Relaxed structures from a DFT study of these cases:
- methoxo(methyl)bis(methylcyclopentadienyl)hafnium adsorbed on amorphous Al2O3 with 7.2 OH per nm²
- the reaction O-H* + Hf(MeCp)2Me(OMe) → O-Hf(MeCp)2(OMe)* + CH4 (Hf(MeCp)2Me(OMe) = methoxo(methyl)bis(methylcyclopentadienyl)hafnium) on amorphous Al2O3 with 7.2 OH per nm²
- the reaction O-H* + Hf(MeCp)2Me(OMe) → O-Hf(MeCp)2Me* + MeOH (Hf(MeCp)2Me(OMe) = methoxo(methyl)bis(methylcyclopentadienyl)hafnium) on amorphous Al2O3 with 7.2 OH per nm²
- the reaction Hf(MeCp)2Me(OMe) → Hf(MeCp)2(OMe)* + Me* (Hf(MeCp)2Me(OMe) = methoxo(methyl)bis(methylcyclopentadienyl)hafnium) on amorphous Al2O3 with 7.2 OH per nm²

They can include metastable forms and reference structures, such as a clean host or a free molecule. Learned potentials proposed many of the starting structures, and made any amorphous part.

A slab (Al72C14H48HfO123), relaxed in r2SCAN+rVV10 with the first 104 atoms held:
258
Lattice="14.9465 0 0 -0.4733 14.8365 0 0 0 35" pbc="T T F"
H 10.179 3.767 6
H 2.469 11.185 6
H 1.038 0.044 6.198
H 8.275 7.462 6.198
H 3.041 3.541 6.731
H 10.277 10.959 6.731
O 0.355 0.411 6.761
O 10.582 3.503 6.828
O 7.592 7.829 6.761
O 2.872 10.921 6.828
H 12.92 3.476 7.071
H 5.21 10.894 7.071
O 3.419 3.941 7.52
O 10.655 11.36 7.52
H 5.532 0.909 7.611
H 12.769 8.327 7.611
O 12.959 4.206 7.703
H 6.51 6.627 7.696
O 5.249 11.624 7.703
H 13.746 14.045 7.696
O 0.908 3.279 7.923
O 9.609 5.759 7.856
O 8.144 10.697 7.923
O 1.899 13.177 7.856
O 2.869 1.349 8.008
O 5.553 1.782 8.013
O 10.106 8.767 8.008
O 12.79 9.2 8.013
O 9.796 0.95 8.106
Al 0.861 1.464 8.097
Al 9.611 2.621 8.104
O 7.967 3.343 8.13
Al 11.228 4.802 8.081
O 2.086 8.368 8.106
Al 8.097 8.882 8.097
Al 1.901 10.039 8.104
O 0.257 10.761 8.13
Al 3.518 12.22 8.081
O 6.422 5.827 8.281
O 13.659 13.245 8.281
Al 8.092 5.105 8.485
Al 0.382 12.523 8.485
Al 4.02 2.601 8.626
O 11.853 6.381 8.639
Al 11.257 10.019 8.626
O 4.143 13.8 8.639
O 14.058 1.818 8.656
O 6.348 9.236 8.656
Al 2.06 4.405 8.78
Al 10.14 7.227 8.85
Al 9.296 11.824 8.78
Al 2.43 14.646 8.85
Al 14.329 3.702 8.858
Al 6.62 11.12 8.858
O 3.364 5.818 9.201
O 10.6 13.236 9.201
Al 6.812 2.434 9.336
O 10.482 3.667 9.326
Al 14.048 9.853 9.336
O 2.772 11.086 9.326
Al 10.332 0.011 9.432
O 1.192 0.202 9.424
Al 2.622 7.429 9.432
O 8.428 7.62 9.424
O 5.396 3.583 9.509
O 0.506 5.039 9.528
Al 5.085 5.312 9.5
O 12.633 11.001 9.509
O 7.743 12.458 9.528
Al 12.322 12.73 9.5
O 2.82 3.28 9.972
O 10.057 10.698 9.972
Al 12.64 7.015 10.114
Al 4.93 14.433 10.114
O 6.635 0.832 10.174
Al 13.199 1.684 10.16
O 8.344 5.219 10.245
O 13.872 8.251 10.174
Al 5.489 9.102 10.16
O 0.634 12.638 10.245
O 11.574 0.961 10.329
O 3.864 8.38 10.329
O 13.266 3.426 10.36
O 5.556 10.844 10.36
O 3.74 0.205 10.503
O 10.977 7.623 10.503
O 8.234 2.634 10.619
O 0.524 10.052 10.619
Al 7.493 6.852 10.739
O 1.411 7.275 10.674
Al -0.216 14.27 10.739
O 8.648 14.694 10.674
Al 9.451 3.925 10.781
Al 1.741 11.344 10.781
O 5.783 6.028 10.955
O 13.02 13.446 10.955
O 13.334 5.786 11.122
O 5.624 13.205 11.122
Al 0.322 5.853 11.183
Al 7.559 13.271 11.183
O 14.385 0.993 11.252
O 6.675 8.411 11.252
Al 7.978 1.094 11.604
Al 0.268 8.512 11.604
Al 2.691 3.57 11.641
Al 12.527 4.328 11.69
Al 9.917 10.951 11.654
Al 4.777 11.766 11.675
O 10.721 4.459 11.938
O 2.98 11.888 11.943
Al 2.951 0.428 12.09
Al 11.056 0.913 12.088
Al 10.196 7.807 12.104
Al 3.325 8.312 12.066
O 1.148 4.367 12.178
O 8.368 11.777 12.195
O 0.909 14.392 12.216
O 8.602 6.973 12.253
O 4.035 4.358 12.506
O 1.843 9.128 12.55
O 11.229 11.766 12.529
O 9.551 1.695 12.559
O 2.864 2.121 12.582
O 0.181 6.894 12.604
O 10.106 9.502 12.606
O 7.368 14.34 12.616
O 12.382 2.008 12.669
Al 5.219 5.771 12.713
O 4.632 9.435 12.651
Al 12.424 13.17 12.681
O 6.667 1.738 12.784
Al 13.98 1.217 12.901
Al 6.255 8.678 12.888
O 13.897 9.026 12.867
O 3.733 6.924 13.077
O 10.948 14.331 13.073
O 11.319 7.051 13.217
O 3.697 14.649 13.173
O 13.908 12.179 13.272
O 6.672 4.83 13.376
O 12.77 4.486 13.481
O 4.954 11.956 13.473
O 13.461 14.462 13.527
O 6.249 7.125 13.601
Al 13.838 10.518 13.737
Al 0.124 13.706 13.718
Al 5.436 0.837 13.775
Al 6.682 3.16 13.85
Al 0.707 3.824 13.85
Al 10.903 4.902 13.771
Al 7.864 6.405 13.819
Al 3.075 12.3 13.81
O 6.704 9.977 13.944
Al 7.903 11.255 13.871
O 14.532 2.477 13.957
Al 3.689 3.444 14.042
Al 12.405 8.164 14.145
Al 10.866 10.881 14.09
Al 9.489 2.083 14.295
Al 0.294 6.88 14.296
Al 1.774 9.466 14.276
Al 7.572 14.311 14.319
Al 12.563 2.77 14.435
O 9.174 5.268 14.4
Al 4.799 10.208 14.368
O 1.438 12.689 14.364
O 5.092 2.492 14.518
O 10.815 3.181 14.48
O 12.322 10.002 14.513
O 3.051 10.604 14.523
H 8.762 4.353 14.705
O 8.118 2.998 14.805
O 2.082 3.129 14.784
O 0.158 5.189 14.794
O 0.356 10.403 14.802
O 9.237 10.547 14.825
O 7.303 12.628 14.786
O 9.479 0.356 14.877
O 3.959 5.109 14.918
Al 3.455 6.989 14.932
O 1.729 7.775 14.859
H 0.746 11.338 14.869
Al 10.716 14.409 14.942
O 5.916 14.67 14.907
O 1.194 0.063 15.012
O 13.634 7.155 14.984
O 11.121 12.53 14.955
Al 5.424 12.899 15.007
Al 13.241 5.346 15.106
O 8.639 7.57 15.135
O 12.297 1.084 15.18
O 4.5 8.535 15.213
O 3.692 13.179 15.347
O 11.494 5.564 15.358
O 11.149 8.106 15.589
Al 1.55 1.653 15.658
Al 10.103 6.593 15.757
Al 2.094 13.873 15.783
O 13.192 3.698 15.933
H 3.966 5.049 15.889
O 5.361 11.223 15.851
H 11.128 12.462 15.926
Al 8.805 9.172 15.969
H 12.532 1.02 16.114
H 4.525 8.628 16.18
O 3.055 0.839 16.277
H 14.008 3.295 16.304
H 6.625 10.214 16.26
H 6.216 6.977 16.393
H 11.483 8.523 16.386
H 4.758 11.075 16.607
O 3.365 6.725 16.716
O 10.751 14.141 16.725
H 3.822 1.15 16.757
O 7.174 9.57 16.774
O 0.45 2.288 16.851
H 2.47 6.673 17.057
H 7.4 5.92 17.166
H 5.653 5.587 17.318
C 6.413 6.367 17.278
O 1.636 13.098 17.272
H 10.151 14.649 17.27
O 9.657 6.19 17.386
H 10.761 10.146 17.365
H 2.656 8.965 17.502
H 0.213 1.754 17.609
C 9.919 9.477 17.595
H 0.791 13.281 17.678
H 10.169 5.474 17.763
H 2.532 10.726 17.801
H 5.697 12.839 17.835
O 4.43 9.918 17.939
H 8.278 12.069 17.921
H 10.334 8.576 18.055
C 3.027 9.798 18.106
H 9.364 9.984 18.385
C 6.374 7.164 18.542
C 6.184 12.311 18.64
Hf 6.249 9.728 18.677
C 7.538 11.919 18.695
H 8.528 7.48 18.943
H 4.214 7.32 18.968
H 2.783 9.597 19.154
C 5.227 7.514 19.288
C 7.507 7.628 19.267
H 3.504 12.376 19.306
C 5.537 11.92 19.836
C 7.743 11.266 19.932
C 4.116 12.205 20.193
H 8.676 10.857 20.289
C 5.639 8.186 20.466
C 7.059 8.234 20.459
C 6.504 11.265 20.631
H 3.67 11.391 20.768
H 4.059 13.105 20.811
H 4.991 8.563 21.244
H 7.685 8.659 21.229
H 6.333 10.856 21.615
